Relaxed point defects in AlSi29C29N (Cm)

Each is one defect in a periodic cell, named by the atoms that it adds and removes. Nearby atoms may have rearranged, and its site needn't be the most stable one. Unless it was free, the lattice is the bulk crystal's, which may come from another functional.

N in place of one Si atom (Al3C87N4Si86, charge -1), loosely relaxed in r2SCAN:
180
Lattice="0 9.2288 0 13.3233 4.6144 0.0046 -0.0052 0 -15.14" pbc="T T T"
Si 8.002 4.615 -15.125
Si 10.678 6.223 -15.13
Si 7.978 7.712 -15.108
Si 5.332 9.228 -15.134
Si 7.976 10.744 -15.109
Si 10.678 12.235 -15.129
N 10.074 9.23 -14.918
C 10.515 9.229 -13.453
C 2.651 4.614 -13.257
C 10.662 6.16 -13.25
C 10.661 12.297 -13.25
C 2.653 1.538 -13.25
C 5.316 3.08 -13.239
C 7.988 4.614 -13.232
C 13.294 4.615 -13.191
C 5.316 6.149 -13.239
C 2.653 7.691 -13.25
C 7.952 7.684 -13.225
C 13.296 7.681 -13.222
C 5.313 9.229 -13.235
C 7.951 10.774 -13.225
C 13.296 10.776 -13.222
Si 12.396 9.228 -12.732
Si 4.419 1.54 -12.619
Si 1.744 3.08 -12.643
Si 7.083 3.082 -12.607
Si 4.415 4.614 -12.625
Si 9.773 4.615 -12.629
Si 1.744 6.148 -12.643
Si 7.083 6.147 -12.608
Si 12.44 6.158 -12.605
Si 4.419 7.689 -12.619
Si 9.73 7.69 -12.641
Si 1.753 9.229 -12.632
Si 7.08 9.229 -12.604
Si 9.729 10.767 -12.641
Si 12.44 12.299 -12.606
C 12.388 9.228 -10.766
C 4.431 1.539 -10.717
C 1.764 3.077 -10.727
C 7.097 3.079 -10.71
C 4.43 4.614 -10.721
C 9.764 4.614 -10.725
C 7.097 6.149 -10.71
C 12.418 6.15 -10.703
C 1.763 6.15 -10.727
C 4.431 7.688 -10.717
C 9.761 7.695 -10.735
C 1.768 9.228 -10.72
C 7.092 9.228 -10.709
C 9.76 10.761 -10.735
C 12.418 12.306 -10.703
Si 2.649 1.539 -10.1
Si 5.317 3.077 -10.093
Si 2.649 4.614 -10.104
Si 7.989 4.614 -10.087
Si 13.313 4.613 -10.092
Si 5.318 6.15 -10.093
Si 10.652 6.153 -10.094
Si 2.649 7.688 -10.1
Si 7.985 7.691 -10.094
Si 13.301 7.698 -10.117
Si 5.314 9.228 -10.092
Si 10.648 9.228 -10.101
Si 7.984 10.766 -10.094
Si 13.301 10.759 -10.117
Si 10.652 12.303 -10.094
C 2.658 1.538 -8.197
C 5.327 3.077 -8.194
C 2.66 4.615 -8.202
C 7.993 4.614 -8.185
C 13.315 4.614 -8.188
C 5.327 6.152 -8.194
C 10.649 6.153 -8.19
C 2.658 7.691 -8.197
C 7.992 7.691 -8.192
C 13.313 7.695 -8.202
C 5.326 9.229 -8.193
C 10.651 9.228 -8.194
C 7.992 10.766 -8.192
C 13.313 10.763 -8.201
C 10.648 12.304 -8.19
Si 4.436 1.539 -7.571
Si 1.769 3.078 -7.577
Si 7.103 3.074 -7.562
Si 4.436 4.615 -7.571
Si 9.77 4.614 -7.555
Si 1.769 6.151 -7.577
Si 7.104 6.154 -7.562
Si 12.429 6.154 -7.565
Si 4.436 7.69 -7.571
Si 9.767 7.691 -7.561
Si 1.768 9.229 -7.57
Si 7.104 9.228 -7.563
Si 12.432 9.228 -7.565
Si 9.767 10.765 -7.561
Si 12.429 12.304 -7.565
C 1.779 3.074 -5.681
C 7.114 3.073 -5.662
C 4.448 4.614 -5.676
C 1.778 6.153 -5.68
C 7.114 6.155 -5.661
C 12.433 6.152 -5.657
C 4.448 7.69 -5.678
C 9.775 7.694 -5.661
C 1.773 9.228 -5.671
C 7.114 9.228 -5.661
C 12.444 9.228 -5.664
C 4.448 10.766 -5.678
C 9.776 10.761 -5.66
C 12.433 12.304 -5.657
C 9.777 4.613 -5.647
Si 2.671 1.537 -5.05
Si 2.669 4.614 -5.05
Si 2.671 7.69 -5.05
Si 0.009 3.072 -5.036
Si 5.333 3.075 -5.041
Si 7.997 4.614 -5.032
Si 0.009 6.155 -5.036
Si 5.333 6.153 -5.041
Si 10.657 6.162 -5.022
Si 8.005 7.693 -5.024
Si 0 9.228 -5.032
Si 5.333 9.228 -5.043
Si 10.673 9.228 -5.03
Si 8.005 10.764 -5.024
Si 10.657 12.294 -5.022
C 2.686 1.532 -3.17
C 2.682 4.615 -3.168
C 2.685 7.696 -3.17
C 5.342 9.229 -3.152
C 0.02 3.058 -3.143
C 5.347 3.073 -3.148
C 8.001 4.614 -3.137
C 13.319 4.614 -3.104
C 0.02 6.17 -3.143
C 5.347 6.156 -3.148
C 10.65 6.17 -3.103
C 8.019 7.699 -3.119
C 10.705 9.229 -3.139
C 8.019 10.758 -3.119
C 10.651 12.287 -3.103
Si 1.815 3.07 -2.515
Si 7.12 3.071 -2.507
Si 4.456 4.614 -2.519
Si 9.77 4.614 -2.505
Si 1.815 6.159 -2.515
Si 7.121 6.157 -2.507
Si 12.427 6.162 -2.517
Si 4.454 7.692 -2.516
Si 9.8 7.754 -2.46
Si 1.811 9.228 -2.514
Si 7.106 9.229 -2.503
Si 12.488 9.228 -2.487
Si 9.8 10.703 -2.46
Si 4.454 10.765 -2.516
Si 12.427 12.295 -2.517
N 12.615 9.226 -0.808
C 1.884 3.057 -0.665
C 1.882 6.17 -0.664
N 12.35 6.154 -0.698
C 1.851 9.228 -0.66
N 12.349 12.301 -0.698
C 7.136 3.076 -0.615
C 4.484 4.614 -0.627
C 9.798 4.614 -0.612
C 7.137 6.154 -0.615
C 4.482 7.692 -0.622
C 7.102 9.228 -0.614
C 4.482 10.763 -0.623
C 9.791 7.88 -0.508
C 9.789 10.577 -0.508
Al 0.006 3.117 -0.071
Al 0.004 6.108 -0.071
Si 2.691 1.535 -0.019
Si 5.348 3.076 0.001
Si 2.684 4.614 -0.028
Al 13.318 4.613 -0.022
Si 5.348 6.152 0.002
Si 2.69 7.691 -0.018

N in place of one Si atom (Al3C87N4Si86, charge -3), loosely relaxed in r2SCAN:
180
Lattice="0 9.2288 0 13.3233 4.6144 0.0046 -0.0052 0 -15.14" pbc="T T T"
Si 8.047 10.74 -15.064
Si 10.666 12.253 -15.112
N 9.894 9.506 -14.69
C 10.528 9.341 -13.354
C 2.646 4.622 -13.254
C 10.663 6.165 -13.279
C 2.655 1.546 -13.248
C 5.312 3.092 -13.236
C 7.99 4.627 -13.233
C 13.301 4.626 -13.193
C 5.317 6.157 -13.235
C 2.659 7.699 -13.249
C 7.981 7.702 -13.245
C 13.285 7.703 -13.218
C 5.328 9.237 -13.237
C 7.955 10.813 -13.187
C 13.301 10.793 -13.216
C 10.667 12.326 -13.225
Si 9.765 7.731 -12.679
Si 12.375 9.262 -12.717
Si 4.427 1.547 -12.626
Si 1.734 3.088 -12.649
Si 7.082 3.105 -12.603
Si 4.415 4.624 -12.628
Si 9.776 4.639 -12.632
Si 1.743 6.16 -12.646
Si 7.104 6.171 -12.632
Si 12.427 6.17 -12.625
Si 4.43 7.699 -12.627
Si 1.753 9.237 -12.636
Si 7.11 9.243 -12.615
Si 9.733 10.812 -12.576
Si 12.437 12.315 -12.603
C 12.392 9.245 -10.754
C 4.433 1.548 -10.718
C 1.764 3.086 -10.728
C 7.087 3.1 -10.701
C 4.428 4.624 -10.72
C 9.762 4.634 -10.719
C 1.766 6.16 -10.725
C 7.098 6.166 -10.72
C 12.419 6.16 -10.711
C 4.433 7.699 -10.72
C 9.77 7.712 -10.746
C 1.772 9.236 -10.72
C 7.098 9.243 -10.71
C 9.749 10.808 -10.68
C 12.419 12.318 -10.697
Si 2.651 1.548 -10.103
Si 5.316 3.089 -10.091
Si 2.649 4.623 -10.105
Si 7.987 4.63 -10.093
Si 13.313 4.624 -10.098
Si 5.322 6.161 -10.101
Si 10.651 6.173 -10.102
Si 2.653 7.696 -10.102
Si 7.994 7.705 -10.108
Si 13.298 7.71 -10.123
Si 5.322 9.237 -10.097
Si 10.642 9.251 -10.104
Si 7.98 10.789 -10.082
Si 13.301 10.771 -10.114
Si 10.649 12.328 -10.077
C -0.002 0.003 -8.199
C 2.66 1.542 -8.198
C 5.325 3.081 -8.19
C 2.661 4.619 -8.2
C 7.992 4.618 -8.192
C 5.328 6.156 -8.199
C 10.652 6.156 -8.195
C 2.661 7.694 -8.197
C 7.993 7.696 -8.201
C 13.317 7.7 -8.209
C 5.326 9.233 -8.196
C 10.652 9.233 -8.195
C 7.987 10.774 -8.185
C 13.316 10.768 -8.199
C 10.654 12.313 -8.18
Si 4.438 1.541 -7.568
Si 1.768 3.081 -7.576
Si 7.105 3.08 -7.555
Si 4.438 4.619 -7.568
Si 9.768 4.615 -7.557
Si 1.769 6.154 -7.573
Si 7.107 6.155 -7.568
Si 12.436 6.157 -7.577
Si 4.44 7.693 -7.57
Si 9.769 7.694 -7.564
Si 1.771 9.232 -7.57
Si 7.105 9.235 -7.565
Si 12.432 9.231 -7.566
Si 9.767 10.769 -7.558
Si 12.432 12.308 -7.562
C 1.78 3.072 -5.68
C 7.116 3.071 -5.657
C 4.449 4.612 -5.673
C 9.773 4.597 -5.665
C 1.779 6.15 -5.677
C 7.111 6.147 -5.675
C 12.446 6.144 -5.683
C 4.451 7.688 -5.677
C 9.776 7.679 -5.674
C 1.78 9.224 -5.672
C 7.113 9.231 -5.673
C 12.444 9.222 -5.669
C 4.45 10.765 -5.675
C 9.779 10.752 -5.664
C 12.437 12.299 -5.661
Si 10.671 6.133 -5.05
Si 2.673 1.535 -5.045
Si 0.005 3.064 -5.038
Si 5.339 3.072 -5.032
Si 2.67 4.61 -5.044
Si 8.001 4.613 -5.023
Si 0.004 6.148 -5.029
Si 5.339 6.149 -5.033
Si 2.675 7.686 -5.045
Si 7.995 7.688 -5.039
Si 0.002 9.22 -5.032
Si 5.341 9.226 -5.036
Si 10.668 9.213 -5.017
Si 8.014 10.759 -5.011
Si 10.658 12.282 -5.012
C 2.685 1.529 -3.166
C 2.677 4.605 -3.164
C 10.684 6.102 -3.19
C 2.687 7.685 -3.167
C 7.992 7.689 -3.174
C 0.014 3.045 -3.148
C 5.35 3.067 -3.143
C 8.006 4.606 -3.133
C 0.011 6.149 -3.14
C 5.347 6.145 -3.144
C 0.008 9.21 -3.117
C 5.349 9.225 -3.148
C 10.684 9.174 -3.143
C 8.034 10.753 -3.111
C 10.655 12.256 -3.11
Si 1.8 3.062 -2.508
Si 7.131 3.062 -2.485
Si 4.455 4.608 -2.51
Si 9.783 4.594 -2.497
Si 1.804 6.148 -2.51
Si 12.418 6.139 -2.533
Si 7.136 6.157 -2.484
Si 9.769 7.62 -2.504
Si 4.463 7.686 -2.513
Si 1.811 9.219 -2.513
Si 7.133 9.22 -2.5
Si 12.45 9.205 -2.476
Si 4.459 10.758 -2.51
Si 12.421 12.281 -2.509
Si 9.822 10.664 -2.409
C 9.658 7.369 -0.781
N 12.588 9.23 -0.798
C 1.854 3.05 -0.657
N 12.347 6.117 -0.72
C 1.874 6.169 -0.66
C 1.855 9.224 -0.659
N 12.362 12.302 -0.692
C 7.12 3.065 -0.603
C 9.808 4.523 -0.616
C 4.458 4.605 -0.621
C 7.099 6.15 -0.6
C 4.485 7.694 -0.621
C 7.14 9.236 -0.618
C 4.481 10.757 -0.619
C 9.841 10.689 -0.44
Si 10.637 6.127 -0.057
Al 13.269 7.719 -0.069
Al 13.309 10.723 -0.065
Si 2.69 1.535 -0.02
Si 5.352 3.075 -0.002
Si 2.667 4.607 -0.028
Si 8.01 4.611 -0.002
Si 5.345 6.143 -0.001
Si 2.697 7.691 -0.021
Si 8.091 7.723 -0.01
Si 5.375 9.226 -0.003
Al 13.318 13.837 -0.031

N in place of one Si atom (Al3C87N4Si86, charge -2, atomic moments summing to 0.6 μB), loosely relaxed in r2SCAN:
180
Lattice="0 9.2288 0 13.3233 4.6144 0.0046 -0.0052 0 -15.14" pbc="T T T"
Si 8.015 10.743 -15.085
Si 10.679 12.257 -15.119
N 9.906 9.456 -14.732
C 10.526 9.322 -13.378
C 2.648 4.622 -13.256
C 10.664 6.169 -13.27
C 2.659 7.7 -13.25
C 2.655 1.546 -13.249
C 5.313 3.089 -13.237
C 7.991 4.625 -13.234
C 13.301 4.628 -13.193
C 5.319 6.157 -13.239
C 7.973 7.698 -13.241
C 13.286 7.702 -13.219
C 5.325 9.237 -13.238
C 7.956 10.803 -13.203
C 13.303 10.795 -13.218
C 10.668 12.327 -13.232
Si 9.753 7.722 -12.666
Si 12.39 9.261 -12.72
Si 4.425 1.546 -12.623
Si 1.738 3.089 -12.646
Si 7.082 3.1 -12.605
Si 4.416 4.623 -12.627
Si 9.775 4.638 -12.627
Si 1.747 6.16 -12.644
Si 7.097 6.164 -12.624
Si 12.434 6.17 -12.616
Si 4.427 7.698 -12.626
Si 1.755 9.237 -12.634
Si 7.1 9.241 -12.613
Si 9.73 10.817 -12.586
Si 12.443 12.316 -12.602
C 12.392 9.242 -10.757
C 4.433 1.545 -10.718
C 1.764 3.084 -10.727
C 7.091 3.092 -10.705
C 4.43 4.621 -10.721
C 9.764 4.628 -10.718
C 1.766 6.158 -10.726
C 7.098 6.161 -10.719
C 12.42 6.159 -10.707
C 4.433 7.696 -10.72
C 9.768 7.707 -10.743
C 1.772 9.235 -10.72
C 7.097 9.238 -10.711
C 9.755 10.791 -10.695
C 12.421 12.316 -10.698
Si 2.651 1.546 -10.101
Si 5.317 3.085 -10.092
Si 2.65 4.621 -10.104
Si 7.988 4.626 -10.092
Si 13.315 4.623 -10.095
Si 5.321 6.158 -10.099
Si 10.653 6.167 -10.097
Si 2.652 7.695 -10.101
Si 7.992 7.7 -10.103
Si 13.3 7.708 -10.12
Si 5.32 9.234 -10.095
Si 10.647 9.242 -10.099
Si 7.98 10.78 -10.085
Si 13.303 10.768 -10.113
Si 10.654 12.321 -10.081
C -0.003 0.002 -8.196
C 2.66 1.542 -8.197
C 5.327 3.079 -8.192
C 2.661 4.617 -8.2
C 7.992 4.615 -8.19
C 5.327 6.154 -8.199
C 10.651 6.154 -8.191
C 2.66 7.693 -8.197
C 7.993 7.693 -8.198
C 13.315 7.699 -8.205
C 5.326 9.231 -8.196
C 10.652 9.231 -8.192
C 7.99 10.77 -8.187
C 13.315 10.766 -8.198
C 10.652 12.308 -8.182
Si 4.437 1.54 -7.569
Si 1.769 3.08 -7.575
Si 7.104 3.076 -7.558
Si 4.438 4.616 -7.57
Si 9.767 4.613 -7.557
Si 1.769 6.152 -7.574
Si 7.105 6.154 -7.569
Si 12.434 6.155 -7.572
Si 4.438 7.691 -7.572
Si 9.768 7.692 -7.563
Si 1.771 9.231 -7.57
Si 7.104 9.231 -7.565
Si 12.432 9.23 -7.564
Si 9.768 10.766 -7.558
Si 12.432 12.306 -7.564
C 1.778 3.071 -5.679
C 7.115 3.068 -5.659
C 4.448 4.61 -5.675
C 9.774 4.598 -5.659
C 1.779 6.149 -5.677
C 7.111 6.147 -5.673
C 12.44 6.144 -5.673
C 4.45 7.687 -5.679
C 9.775 7.681 -5.668
C 1.777 9.224 -5.672
C 7.113 9.227 -5.668
C 12.441 9.222 -5.662
C 4.449 10.763 -5.676
C 9.778 10.752 -5.661
C 12.435 12.299 -5.66
Si 2.672 1.535 -5.047
Si 0.005 3.065 -5.036
Si 5.336 3.071 -5.036
Si 2.67 4.61 -5.047
Si 7.998 4.61 -5.03
Si 0.005 6.149 -5.032
Si 5.336 6.148 -5.04
Si 10.665 6.137 -5.042
Si 2.674 7.686 -5.048
Si 7.997 7.685 -5.036
Si 0.002 9.221 -5.033
Si 5.337 9.225 -5.04
Si 10.667 9.214 -5.018
Si 8.01 10.758 -5.016
Si 10.659 12.282 -5.018
C 2.684 1.529 -3.167
C 2.677 4.606 -3.167
C 10.669 6.115 -3.162
C 2.685 7.686 -3.168
C 8 7.683 -3.157
C 5.346 9.224 -3.151
C 0.014 3.049 -3.143
C 5.347 3.067 -3.145
C 8.004 4.603 -3.137
C 5.343 6.145 -3.148
C 0.012 6.153 -3.14
C 0.004 9.215 -3.115
C 10.687 9.187 -3.132
C 8.029 10.751 -3.113
C 10.656 12.259 -3.108
Si 1.804 3.064 -2.509
Si 7.125 3.061 -2.494
Si 4.452 4.608 -2.515
Si 9.777 4.587 -2.506
Si 1.807 6.15 -2.511
Si 12.421 6.144 -2.528
Si 7.122 6.15 -2.5
Si 4.458 7.686 -2.516
Si 9.779 7.654 -2.499
Si 1.811 9.221 -2.514
Si 7.122 9.218 -2.505
Si 12.462 9.212 -2.474
Si 4.456 10.759 -2.514
Si 12.426 12.284 -2.513
Si 9.812 10.676 -2.425
N 12.588 9.233 -0.793
C 1.863 3.053 -0.658
N 12.345 6.129 -0.712
C 1.878 6.17 -0.662
C 9.714 7.506 -0.703
C 1.856 9.225 -0.66
N 12.36 12.305 -0.694
C 7.123 3.069 -0.608
C 9.803 4.549 -0.617
C 4.468 4.608 -0.624
C 7.116 6.149 -0.611
C 4.487 7.693 -0.624
C 7.132 9.23 -0.621
C 4.484 10.758 -0.621
C 9.828 10.674 -0.461
Al 13.288 7.726 -0.067
Al 13.318 10.725 -0.065
Si 2.691 1.535 -0.02
Si 5.348 3.075 0
Si 2.674 4.61 -0.028
Si 8.007 4.61 0.003
Si 5.35 6.147 -0.003
Si 10.654 6.144 -0.033
Si 2.697 7.691 -0.021
Si 8.057 7.717 0.003
Al 0 9.227 -0.032
Si 5.364 9.225 -0.002

C in place of one Al atom (Al2C88N3Si87, charge +1), loosely relaxed in r2SCAN:
180
Lattice="0 9.2288 0 13.3233 4.6144 0.0046 -0.0052 0 -15.14" pbc="T T T"
Si 2.607 1.547 -15.128
Si 5.312 3.067 -15.134
Si 7.97 4.615 -15.13
Si 10.67 6.101 -15.125
Si 5.312 6.163 -15.134
Si 2.606 7.682 -15.128
Si 8.01 7.681 -15.131
C 0.002 9.23 -15.138
Si 5.333 9.229 -15.131
Si 8.011 10.778 -15.131
Si 10.67 12.358 -15.124
C 13.301 4.616 -13.49
C 10.662 6.148 -13.259
C 10.671 9.23 -13.261
C 10.662 12.312 -13.258
C 2.656 1.546 -13.245
C 5.325 3.075 -13.24
C 2.66 4.616 -13.245
C 7.989 4.616 -13.241
C 5.324 6.156 -13.24
C 2.657 7.685 -13.245
C 8.001 7.69 -13.243
C 13.305 7.699 -13.194
C 5.331 9.23 -13.24
C 8.001 10.769 -13.242
C 13.305 10.761 -13.193
Si 12.441 6.157 -12.66
Si 1.764 9.229 -12.683
Si 12.442 12.303 -12.659
Si 4.435 1.538 -12.616
Si 1.761 3.084 -12.617
Si 7.1 3.075 -12.612
Si 4.432 4.615 -12.614
Si 9.764 4.615 -12.615
Si 1.761 6.147 -12.616
Si 7.099 6.156 -12.612
Si 4.435 7.693 -12.616
Si 9.775 7.695 -12.62
Si 7.107 9.23 -12.613
Si 12.439 9.23 -12.591
Si 9.775 10.765 -12.62
C 1.75 9.229 -10.762
C 4.435 1.537 -10.721
C 1.777 3.081 -10.718
C 7.103 3.076 -10.718
C 4.438 4.615 -10.716
C 9.765 4.615 -10.726
C 1.776 6.149 -10.718
C 12.439 6.132 -10.746
C 7.102 6.154 -10.717
C 4.435 7.693 -10.72
C 9.777 7.69 -10.724
C 7.107 9.229 -10.718
C 12.427 9.229 -10.699
C 9.777 10.768 -10.724
C 12.438 12.326 -10.746
Si -0.004 0.001 -10.098
Si 2.654 1.538 -10.108
Si -0.001 3.072 -10.105
Si 5.323 3.076 -10.092
Si 2.662 4.615 -10.087
Si 7.988 4.615 -10.092
Si 10.663 6.148 -10.102
Si -0.001 6.157 -10.105
Si 5.323 6.154 -10.091
Si 2.654 7.692 -10.108
Si 7.995 7.691 -10.094
Si 5.325 9.23 -10.093
Si 10.661 9.229 -10.083
Si 7.995 10.769 -10.093
Si 10.663 12.311 -10.101
C -0.003 0.001 -8.197
C 2.658 1.536 -8.202
C 5.325 3.076 -8.194
C 2.658 4.616 -8.186
C 7.993 4.615 -8.193
C 5.325 6.155 -8.194
C 10.661 6.153 -8.198
C 2.658 7.696 -8.202
C 7.995 7.691 -8.195
C 13.318 7.688 -8.193
C 5.328 9.23 -8.194
C 10.656 9.229 -8.182
C 7.996 10.768 -8.194
C 13.318 10.772 -8.193
C 10.66 12.306 -8.197
Si 4.436 1.538 -7.571
Si 1.77 3.074 -7.568
Si 7.102 3.076 -7.57
Si 4.438 4.616 -7.568
Si 9.77 4.615 -7.571
Si 1.77 6.158 -7.567
Si 7.102 6.154 -7.57
Si 12.434 6.155 -7.567
Si 4.436 7.694 -7.571
Si 9.769 7.689 -7.567
Si 1.774 9.23 -7.573
Si 7.105 9.229 -7.571
Si 12.437 9.23 -7.564
Si 9.77 10.77 -7.566
Si 12.434 12.305 -7.567
C 4.436 1.538 -5.669
C 1.769 3.072 -5.656
C 7.104 3.076 -5.67
C 4.441 4.615 -5.671
C 9.772 4.614 -5.66
C 1.769 6.158 -5.656
C 7.104 6.154 -5.67
C 12.435 6.153 -5.659
C 4.436 7.692 -5.668
C 9.774 7.687 -5.661
C 1.771 9.229 -5.672
C 7.108 9.229 -5.67
C 9.774 10.771 -5.66
C 12.435 12.305 -5.659
C 12.44 9.229 -5.644
Si 0 0.001 -5.059
Si 2.661 1.531 -5.038
Si 5.325 3.076 -5.044
Si 2.666 4.615 -5.048
Si 7.988 4.615 -5.047
Si 5.325 6.154 -5.044
Si 10.663 6.15 -5.04
Si 2.661 7.699 -5.038
Si 7.993 7.69 -5.046
Si 13.32 7.685 -5.021
Si 5.329 9.23 -5.045
Si 10.657 9.229 -5.044
Si 7.992 10.769 -5.046
Si 13.32 10.774 -5.021
Si 10.663 12.307 -5.039
C 2.666 4.616 -3.162
C 2.653 1.525 -3.134
C 5.324 3.072 -3.144
C 7.988 4.615 -3.146
C 13.316 4.616 -3.147
C 10.67 6.146 -3.119
C 5.325 6.159 -3.144
C 2.653 7.706 -3.135
C 8.002 7.689 -3.145
C 13.311 7.68 -3.072
C 5.335 9.23 -3.146
C 10.657 9.23 -3.14
C 8.002 10.77 -3.144
C 13.312 10.78 -3.072
C 10.671 12.314 -3.117
Si 1.804 3.082 -2.506
Si 7.1 3.073 -2.522
Si 4.443 4.616 -2.518
Si 9.753 4.616 -2.523
Si 1.804 6.149 -2.506
Si 12.441 6.108 -2.507
Si 7.1 6.157 -2.522
Si 4.435 7.701 -2.517
Si 9.774 7.687 -2.526
Si 1.741 9.23 -2.5
Si 7.113 9.229 -2.522
Si 12.411 9.23 -2.512
Si 4.436 10.759 -2.517
Si 9.774 10.772 -2.526
Si 12.441 12.352 -2.507
C 1.841 3.087 -0.656
C 1.841 6.141 -0.655
N 12.348 9.23 -0.686
C 7.109 3.067 -0.625
C 4.465 4.614 -0.624
C 9.77 4.616 -0.629
N 12.473 5.933 -0.601
C 7.108 6.163 -0.625
C 4.414 7.721 -0.621
C 9.842 7.67 -0.629
C 1.518 9.229 -0.566
C 7.143 9.229 -0.624
C 4.415 10.738 -0.622
C 9.841 10.79 -0.628
N 12.473 12.527 -0.6
Al 0.018 3.055 -0.01
Si 2.684 4.614 -0.004
Al 0.017 6.177 -0.009
Si 10.672 9.23 -0.001

Al in place of one N atom (Al4C87N2Si87, charge +2), loosely relaxed in r2SCAN:
180
Lattice="0 9.2288 0 13.3233 4.6144 0.0046 -0.0052 0 -15.14" pbc="T T T"
Si 7.99 7.698 -15.131
Si 7.978 10.764 -15.133
Si 10.641 9.249 -14.985
Al 0.745 1.775 -14.372
C 2.585 1.576 -13.309
C 5.299 3.095 -13.259
C 2.64 4.651 -13.25
C 13.296 4.717 -13.29
C 5.305 6.168 -13.253
C 2.637 7.706 -13.255
C 5.294 9.248 -13.257
C 10.642 12.324 -13.271
C 7.968 4.628 -13.248
C 10.621 6.178 -13.249
C 7.959 7.704 -13.24
C 13.266 7.72 -13.218
C 7.965 10.786 -13.241
C 13.276 10.803 -13.192
C 10.578 9.249 -13.133
Si 4.416 1.561 -12.638
Si 7.076 3.091 -12.615
Si 1.765 3.179 -12.552
Si 4.421 4.639 -12.621
Si 9.735 4.628 -12.617
Si 1.736 6.179 -12.617
Si 7.076 6.166 -12.615
Si 4.42 7.703 -12.621
Si 9.71 7.709 -12.575
Si 1.764 9.213 -12.601
Si 7.077 9.248 -12.611
Si 12.381 9.272 -12.589
Si 9.725 10.794 -12.576
Si 12.405 12.341 -12.62
Si 12.331 6.196 -12.526
C 4.408 1.553 -10.746
C 1.756 3.096 -10.7
C 7.08 3.089 -10.724
C 4.419 4.629 -10.729
C 9.747 4.629 -10.725
C 1.758 6.17 -10.722
C 7.083 6.165 -10.723
C 12.399 6.17 -10.677
C 4.42 7.704 -10.729
C 9.74 7.694 -10.696
C 1.752 9.247 -10.728
C 7.085 9.243 -10.721
C 12.411 9.243 -10.701
C 9.746 10.796 -10.698
C 12.411 12.339 -10.726
Si 2.648 1.55 -10.091
Si 5.306 3.091 -10.101
Si 2.654 4.642 -10.084
Si 7.968 4.626 -10.093
Si 13.3 4.629 -10.079
Si 5.311 6.165 -10.096
Si 10.617 6.163 -10.064
Si 2.649 7.702 -10.094
Si 7.964 7.701 -10.082
Si 13.295 7.714 -10.07
Si 5.308 9.241 -10.102
Si 10.631 9.243 -10.082
Si 7.968 10.784 -10.085
Si 13.303 10.787 -10.094
Si 10.635 12.327 -10.082
C 2.652 1.542 -8.205
C 5.313 3.083 -8.206
C 2.653 4.626 -8.202
C 7.978 4.622 -8.199
C 13.312 4.62 -8.195
C 5.315 6.161 -8.203
C 10.638 6.157 -8.184
C 2.65 7.703 -8.202
C 7.976 7.698 -8.193
C 13.309 7.696 -8.188
C 5.315 9.238 -8.207
C 10.641 9.235 -8.192
C 7.977 10.775 -8.196
C 13.308 10.779 -8.198
C 10.644 12.317 -8.191
Si 4.432 1.544 -7.579
Si 1.771 3.084 -7.586
Si 7.092 3.083 -7.575
Si 4.431 4.623 -7.577
Si 9.751 4.621 -7.566
Si 1.766 6.162 -7.58
Si 7.091 6.16 -7.571
Si 12.417 6.151 -7.575
Si 4.43 7.699 -7.579
Si 9.753 7.699 -7.567
Si 1.762 9.236 -7.573
Si 7.092 9.236 -7.573
Si 12.42 9.237 -7.577
Si 9.754 10.773 -7.573
Si 12.42 12.314 -7.572
C 1.785 3.073 -5.7
C 7.104 3.077 -5.679
C 4.439 4.617 -5.681
C 9.76 4.615 -5.67
C 12.424 6.136 -5.683
C 1.777 6.152 -5.686
C 7.101 6.156 -5.674
C 4.438 7.693 -5.683
C 9.768 7.692 -5.669
C 1.766 9.228 -5.669
C 7.104 9.229 -5.678
C 12.437 9.221 -5.682
C 4.444 10.766 -5.684
C 9.765 10.762 -5.677
C 12.424 12.302 -5.672
Si 2.671 1.538 -5.07
Si 0.011 3.051 -5.108
Si 5.33 3.081 -5.063
Si 2.664 4.61 -5.064
Si 7.984 4.617 -5.054
Si 0.003 6.148 -5.083
Si 5.326 6.155 -5.056
Si 10.65 6.153 -5.06
Si 2.665 7.689 -5.061
Si 7.992 7.692 -5.051
Si 5.332 9.225 -5.063
Si 10.662 9.227 -5.056
Si 7.989 10.766 -5.054
Si 10.64 12.3 -5.066
Si 13.313 13.835 -5.054
C 2.688 1.527 -3.17
C 0.04 3 -3.235
C 5.341 3.081 -3.166
C 2.663 4.601 -3.162
C 7.994 4.617 -3.154
C 0.018 6.153 -3.186
C 5.33 6.152 -3.155
C 2.671 7.687 -3.163
C 5.344 9.218 -3.166
C 8.002 10.761 -3.151
C 10.636 12.294 -3.163
C 10.657 6.151 -3.145
C 8.006 7.69 -3.148
C 10.689 9.221 -3.146
C 13.307 13.814 -3.097
Si 1.789 3.05 -2.554
Si 12.423 6.149 -2.581
Si 1.8 9.226 -2.553
Si 12.522 9.178 -2.616
Si 4.48 10.762 -2.577
Si 12.389 12.249 -2.603
Si 7.115 3.076 -2.535
Si 4.443 4.612 -2.536
Si 9.761 4.613 -2.543
Si 1.791 6.147 -2.539
Si 7.107 6.155 -2.531
Si 4.446 7.69 -2.537
Si 9.782 7.703 -2.524
Si 7.114 9.224 -2.533
Si 9.774 10.741 -2.527
N 12.263 12.199 -0.755
C 1.785 6.147 -0.668
N 12.37 6.211 -0.681
C 1.807 9.269 -0.653
C 4.546 10.772 -0.675
C 1.751 3.044 -0.638
C 7.13 3.087 -0.635
C 4.438 4.611 -0.635
C 9.793 4.624 -0.638
C 7.113 6.16 -0.632
C 4.439 7.695 -0.636
C 9.803 7.703 -0.619
C 7.122 9.222 -0.631
C 9.768 10.748 -0.621
Al 12.912 8.183 -0.402
Al 13.214 13.66 -0.196
Si 2.834 1.538 -0.144
Si 5.361 3.104 -0.012
Si 2.645 4.616 -0.013
Si 7.991 4.628 0
Si 5.323 6.156 -0.007
Si 10.636 6.168 0.004
Si 2.655 7.685 -0.009
Si 5.356 9.211 -0.009
Al 13.238 10.734 -0.017
Si 10.587 12.286 -0.017
